Relaxed point defects in RbCsSn2O3 (R-3m)

Each is one defect in a periodic cell, named by the atoms that it adds and removes. Nearby atoms may have rearranged, and its site needn't be the most stable one. Unless it was free, the lattice is the bulk crystal's, which may come from another functional.

Rb in place of one O atom (Cs8O23Rb9Sn16, charge +1, atomic moments summing to 1.1 μB), relaxed in r2SCAN:
56
Lattice="-6.1405 -10.6356 0 -12.281 0 0 -6.1405 -3.5452 -10.7642" pbc="T T T"
O -18.425 -8.862 -10.762
O -12.293 -8.865 -10.756
O -23.024 -11.671 -10.697
O -19.975 -11.669 -10.702
O -16.899 -11.531 -10.653
Rb -15.361 -3.542 -10.709
O -13.816 -11.534 -10.644
Rb -15.359 -9.089 -10.285
Sn -18.426 -7.049 -9.795
Sn -12.296 -7.046 -9.799
Sn -15.362 -12.461 -9.646
Sn -21.497 -11.36 -9.302
Cs -9.223 -5.407 -8.071
Cs -18.325 -10.567 -7.959
Cs -12.392 -10.571 -7.959
Cs -15.366 -5.513 -7.929
Sn -12.292 -3.529 -6.465
Sn -6.155 -3.532 -6.459
Sn -15.364 -8.903 -6.36
Sn -9.221 -8.879 -6.38
O -13.838 -4.454 -5.451
Rb -9.221 -12.395 -5.391
O -15.362 -7.099 -5.363
Rb -12.255 -7.096 -5.372
O -9.219 -7.095 -5.372
Rb -6.189 -7.097 -5.376
O -16.904 -4.466 -5.435
O -10.77 -4.437 -5.433
O -7.69 -4.429 -5.438
O -12.29 -1.78 -5.376
Rb -9.222 -1.798 -5.361
O -6.151 -1.78 -5.373
O -10.755 -9.763 -5.313
O -7.673 -9.757 -5.33
O -16.888 -9.742 -5.287
O -13.823 -9.733 -5.306
Sn -15.363 -5.29 -4.374
Sn -9.227 -5.309 -4.372
Sn -18.441 -10.667 -4.288
Sn -12.285 -10.664 -4.289
Cs -15.359 -8.706 -2.796
Cs -12.388 -3.626 -2.793
Cs -6.059 -3.626 -2.791
Cs -9.216 -8.778 -2.685
Sn -9.225 -2.788 -1.443
Sn -3.076 -1.73 -1.119
Sn -12.298 -7.135 -0.956
Sn -6.138 -7.136 -0.952
Rb -15.362 -5.092 -0.487
O -13.823 -2.655 -0.102
O -4.626 -2.651 -0.123
Rb -12.091 -10.639 -0.034
O -9.221 -10.637 -0.007
Rb -6.351 -10.639 -0.023
O -10.748 -2.503 -0.04
O -7.702 -2.511 -0.038

Rb in place of one O atom (Cs8O23Rb9Sn16, charge +3), loosely relaxed in r2SCAN:
56
Lattice="-6.1405 -10.6356 0 -12.281 0 0 -6.1405 -3.5452 -10.7642" pbc="T T T"
O -12.299 -8.851 -10.754
O -16.894 -11.516 -10.668
O -13.822 -11.516 -10.666
Rb -15.364 -3.56 -10.649
O -10.709 -11.556 -10.379
O -20.012 -11.539 -10.397
Rb -15.355 -9.046 -10.388
Sn -18.369 -7.009 -9.877
Sn -12.359 -7.008 -9.877
Sn -15.358 -12.454 -9.657
Sn -21.492 -11.429 -9.027
Cs -9.215 -5.399 -8.109
Cs -18.219 -10.536 -7.931
Cs -12.5 -10.542 -7.925
Cs -15.367 -5.571 -7.894
Sn -12.297 -3.538 -6.469
Sn -6.146 -3.537 -6.469
Sn -9.223 -8.904 -6.371
Sn -15.36 -8.918 -6.315
Rb -15.36 -12.436 -5.523
O -16.885 -4.483 -5.483
O -13.845 -4.477 -5.486
O -19.947 -9.766 -5.391
O -10.769 -9.759 -5.365
Rb -12.273 -7.105 -5.35
O -9.222 -7.097 -5.383
O -10.776 -4.432 -5.395
O -7.673 -4.439 -5.412
O -12.298 -1.787 -5.394
O -6.142 -1.789 -5.384
O -15.361 -7.116 -5.326
Rb -6.174 -7.108 -5.342
O -16.88 -9.751 -5.231
O -13.842 -9.753 -5.232
Rb -3.082 -1.78 -5.248
Sn -15.363 -5.293 -4.379
Sn -9.221 -5.285 -4.401
Sn -18.454 -10.686 -4.296
Sn -12.271 -10.684 -4.288
Cs -15.355 -8.716 -2.773
Cs -12.478 -3.653 -2.832
Cs -5.97 -3.658 -2.826
Cs -9.224 -8.771 -2.664
Sn -9.229 -2.698 -1.715
Sn -3.083 -1.735 -1.125
Sn -12.35 -7.142 -0.879
Sn -6.076 -7.147 -0.867
Rb -15.362 -5.122 -0.366
O -10.717 -2.573 -0.354
O -7.741 -2.59 -0.352
Rb -6.386 -10.625 -0.099
O -13.831 -2.657 -0.092
O -4.628 -2.649 -0.108
Rb -12.061 -10.624 -0.044
O -9.221 -10.628 -0.029
O -12.267 -5.3 -0.004

Rb in place of one O atom (Cs8O23Rb9Sn16, charge +2, atomic moments summing to 0.5 μB), loosely relaxed in r2SCAN:
56
Lattice="-6.1405 -10.6356 0 -12.281 0 0 -6.1405 -3.5452 -10.7642" pbc="T T T"
O -12.301 -8.854 -10.754
O -16.893 -11.517 -10.676
O -13.821 -11.524 -10.669
Rb -15.365 -3.542 -10.651
O -19.996 -11.587 -10.53
O -10.72 -11.6 -10.509
Rb -15.357 -9.056 -10.4
Sn -18.401 -7.028 -9.824
Sn -12.324 -7.024 -9.825
Sn -15.362 -12.456 -9.666
Sn -21.487 -11.424 -9.143
Cs -9.217 -5.389 -8.102
Cs -12.463 -10.558 -7.944
Cs -18.248 -10.549 -7.948
Cs -15.37 -5.549 -7.908
Sn -12.303 -3.535 -6.473
Sn -6.143 -3.536 -6.466
Sn -9.224 -8.908 -6.394
Sn -15.361 -8.912 -6.337
O -16.895 -4.476 -5.45
O -13.839 -4.469 -5.46
O -19.95 -9.764 -5.371
Rb -12.264 -7.103 -5.368
O -9.217 -7.107 -5.422
Rb -6.18 -7.103 -5.361
O -10.773 -4.438 -5.436
O -7.681 -4.439 -5.444
O -12.295 -1.785 -5.389
Rb -9.221 -1.803 -5.424
O -6.147 -1.786 -5.38
O -10.764 -9.765 -5.348
O -16.886 -9.747 -5.263
O -13.834 -9.748 -5.268
O -15.36 -7.113 -5.338
Rb -3.082 -1.777 -5.31
Sn -15.362 -5.295 -4.371
Sn -9.224 -5.315 -4.41
Sn -18.448 -10.678 -4.296
Sn -12.278 -10.677 -4.289
Cs -15.357 -8.723 -2.788
Cs -12.418 -3.642 -2.806
Cs -6.03 -3.645 -2.805
Cs -9.221 -8.779 -2.687
Sn -9.228 -2.695 -1.543
Sn -3.081 -1.741 -1.118
Sn -12.327 -7.132 -0.92
Sn -6.103 -7.138 -0.903
Rb -15.362 -5.112 -0.38
O -10.738 -2.519 -0.156
O -7.718 -2.524 -0.154
Rb -12.078 -10.634 -0.058
Rb -6.366 -10.636 -0.09
O -13.829 -2.658 -0.092
O -4.626 -2.654 -0.109
O -9.223 -10.63 -0.032
O -12.277 -5.304 -0.002

Rb in place of one Sn atom (Cs8O24Rb9Sn15, charge -1), loosely relaxed in r2SCAN:
56
Lattice="-6.1405 -10.6356 0 -12.281 0 0 -6.1405 -3.5452 -10.7642" pbc="T T T"
O -10.755 -11.531 -10.76
O -16.894 -6.19 -10.755
O -15.374 -3.551 -10.752
O -19.964 -11.537 -10.673
O -16.881 -11.53 -10.678
O -18.417 -8.857 -10.675
O -12.283 -8.877 -10.735
O -13.832 -6.199 -10.73
O -10.736 -6.198 -10.736
Sn -21.532 -12.429 -9.697
Sn -15.315 -12.435 -9.708
Sn -18.427 -7.052 -9.701
Sn -12.282 -7.091 -9.74
Cs -18.417 -10.639 -8.002
Cs -12.284 -10.549 -7.983
Cs -15.276 -5.366 -7.983
Cs -9.289 -5.364 -7.989
Rb -6.134 -3.544 -7.071
Sn -15.375 -8.882 -6.412
Sn -9.187 -8.886 -6.414
Sn -12.282 -3.52 -6.411
O -13.827 -9.692 -5.383
O -10.739 -9.688 -5.381
O -15.303 -7.133 -5.387
O -9.258 -7.133 -5.394
O -13.759 -4.456 -5.383
O -10.805 -4.458 -5.385
O -12.281 -12.221 -5.302
O -16.889 -9.752 -5.331
O -7.674 -9.754 -5.33
Rb -12.278 -7.094 -5.295
Rb -6.142 -6.964 -5.34
O -16.722 -4.53 -5.306
O -7.843 -4.529 -5.318
O -12.28 -1.773 -5.33
Rb -9.095 -1.844 -5.333
Rb -3.178 -1.838 -5.332
Sn -18.421 -10.637 -4.313
Sn -12.283 -10.539 -4.286
Sn -15.265 -5.373 -4.29
Sn -9.296 -5.373 -4.296
Cs -6.146 -3.554 -3.031
Cs -15.329 -8.854 -2.707
Cs -9.235 -8.85 -2.713
Cs -12.277 -3.575 -2.712
Sn -6.14 -7.076 -1.034
Sn -9.2 -1.781 -1.028
Sn -3.084 -1.786 -1.039
Sn -12.286 -7.094 -0.948
Rb -18.421 -10.64 -0.347
Rb -12.284 -10.64 -0.036
O -7.666 -7.989 0
Rb -15.358 -5.318 -0.034
Rb -9.213 -5.321 -0.031
O -1.531 -2.648 -0.003
O -3.051 -0.007 -0.007

Sn in place of one O atom (Cs8O23Rb8Sn17, charge +2), loosely relaxed in r2SCAN:
56
Lattice="-6.1405 -10.6356 0 -12.281 0 0 -6.1405 -3.5452 -10.7642" pbc="T T T"
Rb -18.256 -14.061 -10.702
O -10.708 -11.426 -10.711
O -12.395 -8.795 -10.662
Rb -9.221 -8.771 -10.729
O -18.181 -8.731 -10.721
O -16.869 -11.491 -10.594
O -13.779 -11.511 -10.612
O -19.933 -11.347 -10.648
Rb -15.298 -9.164 -9.797
Sn -12.351 -6.964 -9.787
Sn -18.366 -6.938 -9.788
Sn -15.32 -12.491 -9.659
Sn -21.46 -12.268 -9.71
Cs -9.21 -5.302 -8.139
Cs -18.392 -10.572 -7.951
Cs -12.282 -10.599 -7.951
Cs -15.369 -5.293 -7.978
Sn -12.256 -3.479 -6.458
Sn -6.176 -3.469 -6.459
Sn -9.212 -8.978 -6.438
Sn -15.365 -8.88 -6.261
O -9.242 -7.06 -5.775
O -13.844 -4.368 -5.482
O -4.621 -4.377 -5.453
O -12.296 -12.356 -5.363
O -18.446 -12.346 -5.4
Rb -12.278 -7.062 -5.433
Rb -6.159 -7.059 -5.406
O -15.37 -7.017 -5.412
O -10.774 -4.371 -5.356
O -7.689 -4.375 -5.42
Rb -9.225 -12.369 -5.332
O -10.751 -9.694 -5.275
O -7.658 -9.652 -5.275
Rb -9.218 -1.755 -5.274
O -16.88 -9.677 -5.155
O -13.804 -9.655 -5.205
Sn -9.215 -5.423 -4.518
Sn -15.366 -5.231 -4.409
Sn -18.449 -10.629 -4.25
Sn -12.272 -10.619 -4.249
Cs -12.516 -3.563 -2.832
Cs -6.018 -3.564 -2.811
Cs -9.205 -8.766 -2.68
Cs -15.323 -8.491 -2.721
Sn -9.32 -3.616 -1.52
Sn -3.086 -1.758 -1.106
Sn -6.2 -7.016 -0.954
Sn -12.159 -6.992 -0.945
Sn -9.146 -0.98 -0.85
O -7.856 -2.592 -0.193
O -10.637 -2.443 -0.189
O -9.199 -10.606 -0.099
Rb -6.257 -10.54 -0.063
O -13.812 -2.649 -0.061
O -4.66 -2.612 -0.064

Sn in place of one O atom (Cs8O23Rb8Sn17, charge -2), relaxed in r2SCAN:
56
Lattice="-6.1405 -10.6356 0 -12.281 0 0 -6.1405 -3.5452 -10.7642" pbc="T T T"
O -12.167 -8.792 -10.76
O -15.355 -14.053 -10.699
O -16.88 -6.309 -10.701
Rb -12.269 -13.995 -10.648
Sn -21.437 -11.327 -9.911
Sn -12.249 -7.002 -9.757
Sn -15.376 -12.244 -9.734
Sn -18.511 -7.046 -9.713
Sn -15.129 -3.209 -8.969
Cs -12.224 -10.685 -8.156
Cs -18.424 -10.675 -8.117
Cs -9.242 -5.293 -8.028
Cs -15.485 -6.175 -7.861
Sn -9.213 -8.822 -6.455
Sn -12.282 -3.705 -6.454
Sn -6.123 -3.702 -6.474
Sn -15.301 -9.112 -6.297
Rb -15.344 -1.918 -5.598
O -19.998 -9.837 -5.458
O -10.79 -9.792 -5.534
O -16.938 -9.931 -5.402
O -16.926 -4.69 -5.423
O -13.785 -4.646 -5.384
O -12.379 -1.895 -5.421
Rb -9.217 -1.944 -5.407
O -6.033 -1.91 -5.43
Rb -12.246 -7.166 -5.277
Rb -6.172 -7.198 -5.287
O -7.675 -4.505 -5.313
O -13.842 -10.026 -5.214
O -15.317 -7.339 -5.186
O -9.207 -7.168 -5.198
O -10.749 -4.517 -5.212
Sn -18.517 -10.766 -4.387
Sn -12.151 -10.792 -4.363
Sn -15.35 -5.437 -4.338
Sn -9.182 -5.367 -4.206
Cs -15.454 -9.048 -2.693
Cs -9.186 -8.868 -2.72
Cs -6.21 -3.483 -2.722
Cs -12.157 -3.417 -2.686
Sn -12.149 -6.866 -1.256
Sn -6.245 -6.909 -1.187
Sn -3.058 -1.585 -1.047
O -13.854 -7.758 -0.719
Rb -15.359 -4.938 -0.626
Sn -9.203 -1.496 -0.56
O -16.965 -7.933 -0.452
Rb -12.234 -10.424 -0.259
Rb -9.219 -5.224 -0.165
O -7.71 -7.852 -0.051
O -7.685 -2.839 -0.129
O -4.628 -2.496 -0.074
O -10.789 -7.879 -0.036
O -12.373 -5.225 -0.042
O -1.525 -2.496 -0.032

Sn in place of one O atom (Cs8O23Rb8Sn17, charge -1, atomic moments summing to 0.5 μB), loosely relaxed in r2SCAN:
56
Lattice="-6.1405 -10.6356 0 -12.281 0 0 -6.1405 -3.5452 -10.7642" pbc="T T T"
O -12.144 -8.799 -10.754
O -15.342 -14.052 -10.717
Rb -12.269 -14.011 -10.664
O -16.888 -6.279 -10.677
Sn -21.55 -11.251 -9.864
Sn -12.245 -6.999 -9.77
Sn -15.376 -12.247 -9.741
Sn -18.539 -7.055 -9.731
Sn -14.995 -3.21 -9.022
Cs -18.459 -10.667 -8.111
Cs -12.277 -10.632 -8.122
Cs -9.237 -5.296 -8.057
Cs -15.563 -6.15 -7.869
Sn -6.093 -3.682 -6.468
Sn -9.199 -8.833 -6.435
Sn -12.284 -3.702 -6.447
Sn -15.298 -9.104 -6.295
O -10.796 -9.783 -5.524
Rb -15.324 -1.909 -5.519
O -16.946 -9.905 -5.408
O -20.008 -9.85 -5.4
O -16.905 -4.687 -5.431
O -13.781 -4.63 -5.369
O -7.672 -4.487 -5.406
O -12.365 -1.886 -5.43
Rb -9.223 -1.927 -5.44
O -6.016 -1.906 -5.415
Rb -12.236 -7.154 -5.282
Rb -6.168 -7.202 -5.267
O -13.851 -10.037 -5.218
O -15.3 -7.332 -5.19
O -9.201 -7.159 -5.207
O -10.737 -4.504 -5.245
Sn -18.494 -10.77 -4.369
Sn -12.157 -10.779 -4.356
Sn -15.337 -5.44 -4.332
Sn -9.161 -5.346 -4.258
Cs -15.408 -9.036 -2.678
Cs -9.186 -8.846 -2.714
Cs -6.196 -3.491 -2.733
Cs -12.168 -3.446 -2.706
Sn -12.219 -6.929 -1.205
Sn -6.249 -6.91 -1.179
Sn -3.054 -1.576 -1.076
Rb -3.085 -4.926 -0.633
Sn -9.203 -1.546 -0.615
O -13.846 -7.88 -0.508
O -16.99 -7.981 -0.442
Rb -12.187 -10.474 -0.279
Rb -9.241 -5.239 -0.179
O -7.682 -2.843 -0.153
O -12.391 -5.227 -0.074
O -4.627 -2.497 -0.106
O -1.525 -2.498 -0.067
O -10.797 -7.88 -0.027
O -7.714 -7.838 -0.046

Sn in place of one Cs atom (Cs7O24Rb8Sn17, charge +1), loosely relaxed in r2SCAN:
56
Lattice="-6.1405 -10.6356 0 -12.281 0 0 -6.1405 -3.5452 -10.7642" pbc="T T T"
O -16.89 -11.526 -10.758
O -13.843 -6.111 -10.592
O -10.719 -6.127 -10.587
Sn -12.288 -7.342 -10.136
Sn -21.568 -12.382 -9.832
Sn -15.286 -12.38 -9.818
Sn -18.434 -7.102 -9.739
Cs -18.428 -10.673 -8.091
Cs -12.276 -10.709 -8.121
Cs -15.329 -5.319 -8.094
Cs -9.237 -5.317 -8.089
Sn -15.369 -8.841 -6.417
Sn -9.179 -8.837 -6.416
Sn -12.269 -3.587 -6.346
Sn -6.139 -3.731 -6.043
O -12.281 -12.395 -5.603
O -16.875 -9.766 -5.37
O -7.682 -9.765 -5.359
O -13.807 -9.695 -5.374
O -10.75 -9.702 -5.396
Rb -12.27 -7.127 -5.39
O -15.458 -7.008 -5.413
O -9.103 -7.013 -5.396
O -12.283 -1.79 -5.381
Rb -18.415 -7.187 -5.292
O -13.903 -4.39 -5.332
O -10.653 -4.389 -5.302
Rb -3.053 -1.763 -5.276
Rb -9.214 -1.76 -5.246
O -7.494 -4.343 -4.508
O -4.775 -4.335 -4.511
Sn -12.275 -10.674 -4.4
Sn -18.417 -10.652 -4.338
Sn -15.22 -5.418 -4.134
Sn -9.329 -5.423 -4.114
Sn -6.137 -3.654 -2.876
Cs -15.281 -8.95 -2.726
Cs -9.282 -8.953 -2.72
Cs -12.28 -3.498 -2.637
Sn -6.15 -7.238 -1.37
O -6.144 -5.05 -1.204
Sn -12.283 -7.114 -1.059
Sn -3.113 -1.81 -1.051
Sn -9.185 -1.815 -1.05
Rb -18.424 -10.684 -0.159
O -15.441 -10.597 -0.144
O -9.149 -10.599 -0.126
O -7.674 -7.772 -0.095
O -4.614 -7.771 -0.109
Rb -15.289 -5.326 -0.084
Rb -9.283 -5.32 -0.052
O -13.82 -7.997 -0.016
O -12.294 -5.327 -0.036
O -10.757 -2.651 -0.008
O -13.808 -2.636 -0.025
Rb -6.144 -0.024 0.001

Sn in place of one Rb atom (Cs8O24Rb7Sn17, charge +1), relaxed in r2SCAN:
56
Lattice="-6.1405 -10.6356 0 -12.281 0 0 -6.1405 -3.5452 -10.7642" pbc="T T T"
O -13.845 -6.123 -10.753
O -12.403 -8.947 -10.635
Rb -15.391 -8.843 -10.602
O -9.393 -3.633 -10.608
O -15.801 -3.54 -10.637
O -18.486 -8.956 -10.538
Sn -12.268 -7.037 -9.778
Sn -15.305 -12.456 -9.738
Sn -21.413 -12.383 -9.693
Sn -18.43 -7.043 -9.725
Cs -15.339 -5.33 -8.053
Cs -9.21 -5.34 -8.087
Cs -18.363 -10.639 -8.009
Cs -12.271 -10.57 -8.018
Sn -6.112 -3.49 -6.49
Sn -15.337 -8.835 -6.42
Sn -9.173 -8.85 -6.407
Sn -12.272 -3.48 -6.367
Rb -18.407 -7.058 -5.479
O -16.887 -4.43 -5.464
O -7.676 -4.408 -5.538
Rb -15.338 -12.391 -5.391
O -12.269 -12.391 -5.39
O -19.934 -9.764 -5.359
O -16.858 -9.747 -5.38
O -13.793 -9.729 -5.406
O -10.726 -9.74 -5.403
O -15.329 -7.079 -5.357
Rb -12.256 -7.05 -5.381
O -10.748 -4.452 -5.4
O -13.818 -4.415 -5.398
O -9.18 -7.095 -5.339
Rb -3.045 -1.748 -5.305
O -12.243 -1.766 -5.203
Sn -12.263 -10.611 -4.361
Sn -15.366 -5.281 -4.364
Sn -9.164 -5.276 -4.39
Sn -18.384 -10.572 -4.284
Cs -15.285 -8.827 -2.762
Cs -6.166 -3.499 -2.77
Cs -9.218 -8.873 -2.724
Cs -12.3 -3.554 -2.68
Sn -6.17 -7.012 -1.095
Sn -12.235 -7.052 -0.998
Sn -9.28 -1.765 -1.037
Sn -3.023 -1.752 -1.039
Rb -12.241 -10.662 -0.168
O -4.645 -2.772 -0.23
O -7.435 -8.373 -0.131
O -13.806 -8.142 -0.133
O -10.64 -7.962 -0.055
O -10.725 -2.86 -0.14
Sn -18.105 -10.111 -0.021
O -17.028 -8.234 -0.032
Rb -15.351 -5.309 -0.018
O -13.913 -2.836 -0.008
